Relaxed structures from a DFT study of these cases:
- an O vacancy with added S near the interface of amorphous Al2O3 on amorphous InGaZnO4
- an O vacancy near the interface of amorphous Al2O3 on amorphous InGaZnO4

They can include metastable forms and reference structures, such as a clean host or a free molecule. Learned potentials proposed many of the starting structures, and made any amorphous part.

A periodic cell (Al52Ga20In20O157SZn20, charge +3, net moment 1 μB), relaxed in r2SCAN:
270
Lattice="11 0 0 0 11 0 0 0 25.6374" pbc="T T T"
Ga 8.281 3.73 0.104
O 7.594 9.462 0.2
O 0.29 9.888 0.23
In 2.612 3.965 0.502
Zn 3.514 0.544 0.693
O 5.728 7.182 0.656
Zn 6.85 0.128 0.777
In 9.425 9.082 1.05
Ga 5.704 5.295 1.092
In 3.612 7.531 1.077
O 1.43 7.714 1.131
O 5.81 3.211 1.171
O 9.001 5.211 1.171
In 0.022 6.137 1.222
O 3.856 5.398 1.329
Zn 0.107 2.87 1.613
O 9.148 3.008 1.618
O 3.342 9.817 1.61
O 0.267 0.955 1.692
O 3.014 2.199 1.66
Zn 1.468 9.629 1.838
O 0.958 4.465 2.207
O 5.766 0.285 2.407
O 8.747 10.603 2.437
O 9.64 7.508 2.519
Ga 5.814 2.128 2.59
O 6.397 5.545 2.874
Zn 8.425 5.845 3.037
Ga 10.328 0.266 3.102
O 4.293 7.701 3.099
Ga 2.845 2.032 3.471
O 0.38 9.715 3.482
In 4.239 9.881 3.526
Zn 8.897 2.893 3.568
O 1.034 6.702 3.69
O 7.227 2.069 3.757
O 4.606 2.685 3.907
Zn 4.972 4.707 3.976
Ga 1.336 4.866 4.007
Ga 10.721 7.967 3.97
In 7.341 10.919 4.135
O 2.876 0.366 4.19
O 9.388 4.576 4.276
Zn 2.856 7.117 4.263
In 6.008 7.331 4.312
O 1.625 3.009 4.389
O 10.109 1.474 4.469
O 5.993 9.393 4.512
O 3.2 5.192 4.598
O 7.915 6.881 4.977
O 2.917 8.826 5.132
Zn 1.563 10.186 5.052
O 8.759 10.073 5.445
O 6.165 4.242 5.541
Ga 5.662 2.447 5.551
Zn 0.144 2.949 5.689
O 10.627 8.131 5.766
O 6.561 0.928 5.925
O 0.851 4.927 5.934
In 8.302 4.981 5.977
O 5.028 6.827 6.138
In 9.735 0.565 6.466
In 2.781 4.101 6.45
O 4.113 2.379 6.634
In 8.636 8.246 6.559
Zn 0.268 6.556 6.748
O 0.782 10.766 6.739
In 3.841 8.302 6.942
O 9.704 2.655 7.014
Zn 2.715 0.941 7.105
O 1.492 2.543 7.204
Zn 5.665 5.393 7.338
O 4.106 10.405 7.309
O 9.38 6.318 7.379
O 1.696 7.709 7.621
In 6.322 10.823 7.637
O 7.419 4.431 7.791
O 7.012 8.814 7.752
Ga 0.772 9.323 7.918
O 8.406 0.426 8.116
O 4.013 4.543 8.112
In 8.061 2.551 8.517
Ga 4.383 2.696 8.603
O 6.051 1.885 8.656
O 10.084 9.082 8.677
In 0.207 3.067 8.785
Zn 8.527 5.531 9.005
O 3.291 1.163 9.126
O 4.153 8.325 9.06
O 5.926 6.125 9.217
Ga 3.849 10.228 9.227
O 1.92 9.776 9.366
O 10.898 1.172 9.616
O 9.406 3.828 9.644
Zn 2.19 7.624 9.571
In 6.292 8.161 9.617
O 5.694 10.371 9.761
O 1.595 3.978 10.011
In 9.333 10.904 9.961
Zn 1.605 0.525 10.124
Ga 4.593 5.287 10.159
O 8.288 7.069 10.206
Ga 9.937 7.942 10.199
O 4.451 3.429 10.414
O 0.45 6.987 10.432
Zn 6.125 1.205 10.534
O 8.066 1.496 10.572
O 3.143 6.398 10.712
Ga 2.765 3.051 11.151
O 9.684 9.397 11.364
In 1.12 5.412 11.649
O 2.135 1.435 11.696
In 9.24 2.818 11.662
O 3.412 9.386 11.847
O 5.392 5.896 11.91
Zn 7.521 6.175 11.85
Ga 4.179 7.531 11.867
O 5.882 8.431 11.881
O 5.276 1.187 12.21
O 10.93 3.744 12.302
O 8.132 4.47 12.376
O 2.69 4.236 12.549
Zn 5.074 10.297 12.488
O 10.114 1.112 12.81
Ga 0.95 1.261 13.069
Zn 4.236 4.966 13.247
O 8.347 7.611 13.176
Ga 9.721 8.948 13.173
Ga 2.256 9.089 13.298
O 3.208 7.298 13.405
O 0.481 8.315 13.513
Ga 5.873 2.119 13.648
Ga 6.672 8.176 13.634
O 0.496 5.672 13.743
O 7.693 2.208 13.837
O 1.593 10.76 13.901
O 5.845 4.009 14.037
O 6.477 9.95 14.033
Al 0.076 4.01 14.105
Al 7.848 4.04 14.056
O 1.006 2.521 14.364
O 9.421 9.958 14.688
In 9.337 1.16 14.803
Al 0.522 7.046 14.778
O 9.464 3.681 14.856
O 7.545 5.524 15.057
O 5.672 7.368 15.103
O 3.151 9.178 15.062
O 3.991 5.615 15.233
Al 3.635 7.44 15.201
S 4.862 1.13 15.371
Al 5.76 5.381 15.378
Al 2.03 10.43 15.62
Al 6.984 10.057 15.703
O 1.946 6.841 15.779
O 10.084 7.331 15.807
O 2.986 3.431 15.925
Al 1.377 2.515 16.125
O 0.629 4.286 16.112
Al 2.364 5.089 16.073
Al 8.5 6.547 16.197
O 7.91 8.472 16.247
Al 9.832 9.079 16.238
O 7.958 0.349 16.293
O 2.28 1.003 16.332
O 0.543 9.693 16.337
O 10.564 1.877 16.533
Al 4.463 2.97 16.677
Al 9.828 3.585 16.706
O 5.62 9.629 16.75
O 5.71 4.205 16.785
Al 6.228 7.95 17.015
O 9.007 5.142 17.218
O 8.021 2.852 17.259
O 4.148 7.642 17.334
O 6.925 6.357 17.398
Al 7.29 4.429 17.607
O 2.797 10.169 17.687
Al 7.841 1.206 17.829
Al 4.277 9.36 17.842
O 2.535 5.231 17.851
Al 1.061 9.592 18.034
O 4.228 2.085 18.131
O 1.538 2.567 18.092
Al 2.632 1.058 18.222
Al 2.814 6.888 18.327
O 10.146 9.098 18.377
O 10.328 3.504 18.533
O 1.412 7.951 18.523
O 6.427 0.514 18.666
Al 10.872 1.782 18.653
Al 1.191 4.291 18.659
O 0.883 0.186 18.82
O 9.295 0.832 18.784
O 6.689 8.425 18.76
O 0.158 5.725 18.936
Al 9.477 5.016 19.242
Al 7.277 6.78 19.229
Al 10.742 7.426 19.207
O 7.503 4.752 19.357
O 9.013 6.848 19.362
Al 5.1 1.492 19.563
O 4.569 9.359 19.65
Al 9.484 10.283 19.603
Al 6.386 9.948 19.809
O 3.507 6.73 19.948
O 3.347 0.816 19.955
O 1.917 4.217 20.345
O 5.989 6.375 20.395
O 0.459 1.887 20.461
O 6.004 2.81 20.465
O 8.016 10.118 20.489
Al 0.985 0.172 20.716
Al 4.886 7.754 20.744
Al 6.181 4.618 20.802
O 2.053 9.716 20.835
O 0.165 7.464 20.947
O 5.634 0.352 20.961
O 9.777 4.66 20.971
Al 2.992 5.449 21.046
O 10.467 10.291 21.029
Al 3.74 10.379 21.006
Al 1.316 2.982 21.483
O 6.213 8.782 21.49
O 4.398 4.543 21.656
Al 6.601 1.703 21.791
Al 0.074 5.742 21.812
Al 1.695 8.168 21.776
O 3.646 8.292 21.992
O 1.85 6.296 22.107
Al 7.631 9.574 22.128
O 8.262 2.28 22.28
O 7.2 4.808 22.317
Al 8.868 4.11 22.411
O 0.999 0.41 22.532
O 2.7 2.413 22.497
O 0.51 4.004 22.642
Al 10.624 10.18 22.842
O 3.872 10.905 22.791
Al 4.146 3.325 22.921
O 9.088 9.041 22.971
O 7.12 0.087 23.106
O 9.855 6.009 23.054
O 5.603 2.313 23.15
Al 2.46 0.825 23.317
O 0.771 8.801 23.269
O 5.054 6.47 23.569
Al 4.175 7.939 23.627
Al 6.591 5.756 23.693
Al 5.372 10.849 23.75
Al 8.465 1.316 23.79
Al 9.313 7.456 23.783
O 9.957 0.422 24.152
O 9.323 3.71 24.174
O 7.613 7.136 24.206
O 5.4 9.137 24.242
Al 0.103 3.944 24.327
O 4.066 3.45 24.685
O 2.855 8.053 24.756
O 2.126 0.529 24.977
Al 1.066 8.371 25.017
Al 5.694 2.607 25.054
O 6.679 4.616 25.096
O 7.532 1.946 25.195
O 1.018 5.127 25.247
Al 6.578 8.201 25.185
O 5.212 0.782 25.271
O 0.516 2.541 25.302
O 10.275 7.626 25.273
Al 0.394 0.718 25.462

A periodic cell (Al52Ga20In20O157SZn20, charge +3, net moment 1 μB), relaxed in r2SCAN:
270
Lattice="11 0 0 0 11 0 0 0 25.6374" pbc="T T T"
Ga 8.285 3.724 0.097
O 7.593 9.465 0.191
O 0.291 9.906 0.229
In 2.598 3.971 0.513
Zn 3.512 0.551 0.715
O 5.733 7.168 0.674
Zn 6.856 0.134 0.781
Ga 5.696 5.281 1.109
In 3.606 7.527 1.085
O 1.422 7.73 1.142
In 9.425 9.088 1.062
O 5.781 3.205 1.168
O 9.012 5.212 1.159
In 0.028 6.145 1.249
O 3.847 5.401 1.326
Zn 0.098 2.873 1.607
O 9.144 3.012 1.607
O 3.351 9.8 1.586
O 0.271 0.964 1.688
O 2.995 2.205 1.658
Zn 1.476 9.648 1.842
O 0.963 4.452 2.205
O 5.748 0.274 2.385
O 8.752 10.614 2.412
O 9.635 7.507 2.523
Ga 5.82 2.118 2.586
O 6.405 5.527 2.877
Zn 8.431 5.836 3.044
Ga 10.333 0.268 3.095
O 4.306 7.692 3.092
Ga 2.847 2.03 3.471
O 0.375 9.713 3.471
In 4.251 9.867 3.51
Zn 8.906 2.894 3.571
O 7.263 2.028 3.697
O 1.032 6.691 3.656
O 4.612 2.666 3.901
Zn 4.991 4.692 4.002
Ga 1.339 4.856 4.003
Ga 10.729 7.961 3.967
O 2.867 0.343 4.129
In 7.355 10.902 4.114
Zn 2.859 7.103 4.241
O 9.396 4.57 4.279
In 6.021 7.317 4.313
O 1.637 2.999 4.412
O 10.128 1.474 4.456
O 6.008 9.379 4.495
O 3.204 5.183 4.573
O 7.931 6.864 4.973
Zn 1.579 10.179 5.033
O 2.922 8.812 5.106
O 8.786 10.053 5.412
O 6.183 4.197 5.532
Ga 5.638 2.424 5.562
Zn 0.144 2.971 5.713
O 10.658 8.12 5.761
O 6.552 0.903 5.874
O 0.855 4.931 5.914
In 8.298 4.965 5.986
O 5.038 6.798 6.123
In 9.76 0.552 6.433
In 2.78 4.089 6.427
O 4.078 2.339 6.607
In 8.671 8.228 6.555
O 0.821 10.766 6.725
Zn 0.28 6.545 6.763
In 3.847 8.274 6.915
O 9.696 2.638 6.994
Zn 2.682 0.935 7.129
O 1.479 2.571 7.246
O 4.106 10.386 7.276
Zn 5.654 5.384 7.369
O 9.4 6.295 7.387
O 1.727 7.691 7.607
In 6.327 10.778 7.57
O 7.027 8.778 7.716
O 7.422 4.422 7.799
Ga 0.813 9.309 7.896
O 8.412 0.392 8.059
O 3.996 4.518 8.072
In 8.074 2.529 8.472
O 6.058 1.866 8.56
Ga 4.389 2.701 8.573
O 10.112 9.04 8.612
In 0.218 3.046 8.848
Zn 8.537 5.492 9.026
O 4.17 8.299 9.025
O 3.324 1.15 9.126
O 5.942 6.106 9.249
Ga 3.866 10.202 9.187
O 1.944 9.765 9.353
O 10.945 1.107 9.566
Zn 2.253 7.612 9.571
In 6.308 8.139 9.591
O 9.396 3.763 9.669
O 5.719 10.324 9.7
In 9.366 10.855 9.875
Zn 1.649 0.515 10.143
O 1.607 3.873 10.148
Ga 9.993 7.883 10.13
O 8.323 7.059 10.195
Ga 4.683 5.286 10.285
Zn 6.143 1.16 10.4
O 4.524 3.425 10.383
O 0.503 6.925 10.376
O 8.077 1.417 10.509
O 3.204 6.409 10.765
Ga 2.906 3.004 11.227
O 9.744 9.36 11.276
In 1.291 5.411 11.636
O 2.191 1.405 11.726
In 9.124 2.715 11.714
O 3.456 9.383 11.82
Zn 7.517 6.286 11.89
Ga 4.257 7.523 11.945
O 5.953 8.442 11.919
O 5.458 5.913 11.976
O 5.311 1.177 12.059
O 10.716 3.879 12.331
O 8.258 4.587 12.39
Zn 5.118 10.305 12.377
O 2.843 4.227 12.577
O 10.181 1.103 12.759
Ga 0.997 1.253 13.089
Ga 9.81 8.941 13.066
O 8.379 7.671 13.21
Ga 2.35 9.159 13.306
Zn 4.376 4.928 13.418
O 0.587 8.32 13.365
Ga 5.983 2.082 13.473
O 3.292 7.368 13.489
O 7.846 2.213 13.649
O 0.673 5.637 13.67
Ga 6.751 8.33 13.727
O 5.961 3.885 13.859
O 1.564 10.758 13.945
Al 7.78 4.102 14.05
O 6.425 10.09 14
Al 0.027 4.087 14.174
O 0.951 2.584 14.315
Al 0.696 7.061 14.61
O 9.502 9.947 14.565
In 9.334 1.081 14.759
O 9.393 3.864 14.889
S 4.734 1.249 15.094
O 7.463 5.599 15.06
O 3.155 9.25 15.105
O 5.761 7.596 15.226
O 4.117 5.704 15.336
Al 3.676 7.531 15.306
O 10.247 7.259 15.57
Al 6.298 10.786 15.601
Al 1.987 10.45 15.676
Al 5.82 5.762 15.831
O 1.985 6.855 15.752
O 2.949 3.487 15.898
Al 8.702 6.495 15.999
Al 9.854 8.99 16.021
Al 1.332 2.56 16.098
O 0.584 4.33 16.086
Al 2.37 5.13 16.082
O 7.843 0.373 16.204
O 2.13 1.026 16.363
O 8.227 8.235 16.368
O 0.482 9.67 16.372
O 10.49 1.925 16.468
Al 4.468 2.961 16.536
Al 9.765 3.612 16.706
O 5.73 4.17 16.772
O 5.614 9.714 16.813
Al 6.57 8.201 16.98
O 8.94 5.216 17.232
O 8.038 2.874 17.27
O 3.978 7.689 17.289
O 6.636 6.4 17.425
Al 7.267 4.417 17.629
O 2.748 10.186 17.693
Al 7.871 1.202 17.772
Al 4.223 9.339 17.828
O 2.447 5.266 17.862
O 4.227 2.056 17.995
O 1.486 2.611 18.092
Al 0.984 9.606 18.079
Al 2.591 1.088 18.166
Al 2.745 6.921 18.315
O 10.289 3.549 18.534
O 1.352 7.953 18.558
O 10.178 9.109 18.57
O 6.456 0.572 18.656
Al 10.859 1.815 18.677
Al 1.145 4.312 18.684
O 9.298 0.839 18.764
O 6.806 8.522 18.76
O 0.866 0.221 18.852
O 0.126 5.738 19.12
Al 7.223 6.81 19.201
Al 10.682 7.459 19.23
Al 9.426 5.029 19.313
O 7.467 4.776 19.363
O 8.965 6.843 19.44
Al 5.088 1.553 19.468
O 4.574 9.378 19.634
Al 9.466 10.322 19.659
Al 6.394 10.003 19.799
O 3.338 0.906 19.898
O 3.498 6.758 19.91
O 1.932 4.194 20.336
O 5.952 2.85 20.443
O 5.966 6.424 20.402
O 0.421 1.919 20.487
O 7.992 10.222 20.552
Al 0.972 0.204 20.735
Al 4.848 7.792 20.745
Al 6.131 4.66 20.801
O 5.576 0.39 20.915
O 2.104 9.786 20.868
O 9.709 4.6 21.036
Al 2.971 5.471 20.974
O 0.151 7.543 21.008
Al 3.783 10.516 20.953
O 10.47 10.306 21.076
Al 1.34 2.979 21.492
O 6.179 8.821 21.489
O 4.357 4.593 21.653
Al 6.523 1.72 21.768
Al 0.014 5.666 21.841
Al 1.742 8.268 21.832
O 1.744 6.352 21.96
O 3.617 8.202 22.033
Al 7.605 9.578 22.148
O 8.201 2.223 22.27
O 7.155 4.795 22.316
Al 8.758 3.992 22.402
O 2.723 2.41 22.489
O 0.992 0.456 22.553
O 0.575 4.039 22.651
O 3.877 10.904 22.78
Al 4.133 3.37 22.928
Al 10.614 10.214 22.877
O 9.076 9.053 22.976
O 7.059 0.063 23.13
O 5.591 2.366 23.142
O 9.905 6.065 23.098
Al 2.471 0.834 23.327
O 0.783 8.851 23.291
O 5.04 6.416 23.617
Al 6.593 5.744 23.717
Al 4.17 7.884 23.66
Al 8.402 1.262 23.794
Al 9.304 7.479 23.808
Al 5.34 10.8 23.784
O 9.303 3.716 24.134
O 9.924 0.424 24.157
O 7.603 7.139 24.206
Al 0.082 3.971 24.322
O 5.372 9.098 24.269
O 4.047 3.465 24.688
O 2.829 8.009 24.755
O 2.13 0.547 24.984
Al 1.055 8.381 25.039
Al 5.672 2.611 25.053
O 6.688 4.602 25.106
O 7.514 1.939 25.193
Al 6.577 8.191 25.211
O 5.192 0.785 25.261
O 0.486 2.552 25.283
O 1.004 5.138 25.255
O 10.267 7.652 25.292
Al 0.394 0.733 25.467

A periodic cell (Al52Ga20In20O157SZn20, charge +4), relaxed in r2SCAN:
270
Lattice="11 0 0 0 11 0 0 0 25.6374" pbc="T T T"
O 7.591 9.476 0.248
Ga 8.301 3.773 0.271
O 0.303 9.905 0.254
In 2.606 3.951 0.511
O 5.706 7.175 0.645
Zn 6.979 0.24 0.745
Zn 3.576 0.536 0.7
Ga 5.703 5.294 1.09
O 8.978 5.326 1.112
In 3.595 7.516 1.08
O 1.423 7.715 1.144
In 9.431 9.098 1.058
O 5.873 3.244 1.196
In 10.979 6.148 1.179
O 3.854 5.384 1.366
O 9.132 2.784 1.636
Zn 0.052 2.894 1.647
O 3.353 9.818 1.63
O 0.397 0.972 1.749
O 3.102 2.2 1.671
Zn 1.475 9.633 1.86
O 0.939 4.492 2.202
O 5.828 0.305 2.407
O 8.768 10.654 2.436
O 9.645 7.55 2.541
Ga 5.782 2.141 2.595
O 6.391 5.565 2.886
Zn 8.44 5.848 2.96
Ga 10.353 0.305 3.091
O 4.287 7.697 3.11
Ga 2.835 2.027 3.463
Zn 8.852 2.882 3.531
O 0.382 9.736 3.507
In 4.256 9.89 3.528
O 1.024 6.724 3.757
O 7.145 2.142 3.856
O 4.582 2.716 3.916
Zn 4.935 4.723 3.939
Ga 1.313 4.878 4.003
Ga 10.708 7.998 3.995
In 7.34 10.935 4.125
O 2.909 0.383 4.236
O 9.367 4.572 4.234
Zn 2.848 7.13 4.264
In 6.021 7.334 4.299
O 1.618 3.016 4.372
O 10.09 1.484 4.483
O 6.001 9.395 4.513
O 3.18 5.207 4.608
O 7.923 6.901 4.989
O 2.922 8.833 5.138
Zn 1.572 10.2 5.052
O 8.746 10.058 5.434
Ga 5.703 2.445 5.508
O 6.133 4.28 5.552
Zn 0.135 2.92 5.662
O 10.623 8.141 5.806
O 0.827 4.898 5.943
In 8.308 5.002 5.934
O 6.572 0.916 5.955
O 5.043 6.836 6.143
In 2.776 4.074 6.427
In 9.724 0.545 6.451
O 4.14 2.378 6.624
In 8.617 8.253 6.568
Zn 0.26 6.537 6.734
O 0.767 10.754 6.741
In 3.837 8.288 6.946
O 9.717 2.633 7.03
Zn 2.743 0.925 7.062
O 1.498 2.508 7.178
Zn 5.664 5.37 7.292
O 4.107 10.386 7.319
O 9.364 6.309 7.381
O 1.697 7.686 7.617
O 7.415 4.416 7.745
In 6.307 10.817 7.658
O 7.017 8.816 7.796
Ga 0.75 9.291 7.887
O 8.406 0.408 8.114
O 4.014 4.536 8.107
In 8.046 2.525 8.492
Ga 4.372 2.672 8.584
O 6.043 1.872 8.674
In 0.196 3.055 8.745
O 10.071 9.063 8.682
Zn 8.476 5.527 8.979
O 3.268 1.149 9.109
O 4.15 8.312 9.075
O 5.923 6.102 9.165
Ga 3.826 10.219 9.234
O 1.896 9.764 9.346
O 9.375 3.835 9.607
Zn 2.175 7.618 9.564
In 6.288 8.142 9.637
O 10.847 1.218 9.711
O 5.658 10.374 9.8
O 1.586 3.966 9.973
In 9.307 10.884 9.957
Zn 1.576 0.525 10.081
Ga 4.566 5.251 10.092
O 8.276 7.015 10.239
Ga 9.916 7.918 10.194
O 4.43 3.397 10.402
O 0.445 6.985 10.437
Zn 6.091 1.223 10.568
O 8.032 1.478 10.57
O 3.136 6.369 10.673
Ga 2.737 3.034 11.135
O 9.644 9.371 11.362
In 9.257 2.821 11.571
In 1.098 5.385 11.62
O 2.106 1.414 11.679
O 5.401 5.875 11.848
Ga 4.179 7.5 11.821
O 3.378 9.328 11.807
Zn 7.527 6.083 11.894
O 5.863 8.431 11.887
O 5.206 1.164 12.245
O 10.952 3.685 12.245
O 8.056 4.33 12.417
O 2.674 4.233 12.527
Zn 5.053 10.264 12.459
O 10.016 1.149 12.832
Ga 0.87 1.244 13.007
Zn 4.191 5.031 13.224
O 8.313 7.561 13.188
Ga 9.687 8.903 13.162
Ga 2.183 9.002 13.197
O 3.221 7.212 13.367
O 0.44 8.229 13.47
Ga 6.651 8.177 13.636
Ga 5.656 2.134 13.701
O 0.422 5.62 13.725
O 1.421 10.658 13.772
Al 0.039 3.949 14.031
O 5.72 4.01 14.042
Al 7.784 3.932 14.106
O 6.461 9.954 14.05
O 7.436 2.133 14.157
O 1.018 2.494 14.327
O 9.399 9.926 14.666
In 9.269 1.139 14.816
O 9.454 3.565 14.829
Al 0.468 6.99 14.759
O 3.117 9.15 14.955
O 7.526 5.451 15.066
O 5.654 7.354 15.09
Al 3.616 7.427 15.173
O 3.975 5.623 15.293
Al 5.739 5.365 15.402
Al 1.997 10.386 15.448
S 4.434 1.102 15.461
O 2.769 1.031 15.575
O 1.91 6.84 15.734
Al 7.008 10.025 15.711
O 10.071 7.342 15.815
O 2.99 3.456 15.982
Al 1.422 2.541 16.066
O 0.632 4.263 16.107
Al 2.349 5.114 16.078
Al 8.477 6.536 16.192
O 7.888 8.439 16.244
Al 9.808 9.097 16.241
O 0.543 9.798 16.309
O 8.041 0.247 16.369
O 10.66 1.82 16.511
Al 9.872 3.55 16.686
O 5.617 9.643 16.737
Al 4.431 3.007 16.806
O 5.739 4.148 16.8
Al 6.188 7.946 17.026
O 9.027 5.113 17.187
O 8.093 2.816 17.263
O 4.09 7.722 17.305
O 6.902 6.333 17.372
Al 7.331 4.393 17.601
O 2.805 10.434 17.557
O 2.55 5.252 17.85
Al 4.234 9.456 17.799
Al 7.879 1.179 17.859
O 1.612 2.448 17.98
Al 1.055 9.654 18
O 4.218 2.093 18.252
Al 2.822 6.918 18.337
O 10.175 9.138 18.356
Al 2.666 1.085 18.535
O 10.432 3.503 18.508
O 1.46 8.034 18.497
Al 1.201 4.31 18.642
O 6.44 0.525 18.66
Al 10.906 1.762 18.65
O 9.34 0.84 18.811
O 6.654 8.395 18.756
O 0.925 0.179 18.885
O 0.189 5.767 18.865
Al 9.516 5.051 19.194
Al 7.284 6.76 19.212
Al 10.764 7.454 19.2
O 7.547 4.744 19.339
O 9.025 6.87 19.281
Al 5.18 1.491 19.649
O 4.532 9.395 19.604
Al 9.503 10.287 19.634
Al 6.379 9.931 19.807
O 3.52 6.734 19.946
O 3.368 0.833 20.133
O 1.94 4.21 20.319
O 0.534 1.904 20.439
O 6.002 6.344 20.379
O 6.085 2.786 20.525
O 8.021 10.088 20.465
Al 4.91 7.739 20.723
Al 0.989 0.175 20.789
Al 6.218 4.597 20.83
O 9.815 4.726 20.926
O 0.151 7.487 20.94
O 2.048 9.722 20.871
O 5.664 0.322 20.961
Al 3.006 5.452 21.049
Al 3.764 10.316 21.093
O 10.455 10.341 21.078
Al 1.339 3.002 21.5
O 6.218 8.773 21.451
O 4.415 4.54 21.647
Al 0.079 5.794 21.803
Al 1.669 8.175 21.782
Al 6.679 1.643 21.893
O 3.678 8.334 21.977
O 1.861 6.298 22.108
Al 7.615 9.612 22.135
O 8.336 2.338 22.282
O 7.242 4.847 22.328
Al 8.93 4.198 22.402
O 2.707 2.459 22.544
O 1.013 0.448 22.573
O 0.461 3.996 22.633
O 3.897 10.923 22.838
Al 4.178 3.35 22.948
Al 10.608 10.222 22.898
O 9.078 9.069 22.996
O 7.062 0.099 23.053
O 9.819 5.963 23.072
O 5.645 2.369 23.172
Al 2.49 0.854 23.346
O 0.765 8.826 23.279
O 5.05 6.465 23.547
Al 4.185 7.949 23.627
Al 6.6 5.768 23.711
Al 9.301 7.462 23.783
Al 5.405 10.853 23.79
Al 8.749 1.718 23.907
O 10.026 0.517 24.217
O 9.357 3.565 24.223
O 7.606 7.158 24.216
Al 0.146 3.939 24.342
O 5.407 9.133 24.258
O 4.095 3.481 24.712
O 2.857 8.053 24.754
O 2.171 0.529 25.003
Al 1.072 8.388 25.024
Al 5.741 2.644 25.057
O 6.702 4.62 25.103
O 7.554 1.978 25.223
O 1.031 5.157 25.228
Al 6.588 8.224 25.217
O 5.251 0.813 25.291
O 10.288 7.653 25.252
O 0.617 2.576 25.353
Al 0.465 0.739 25.519
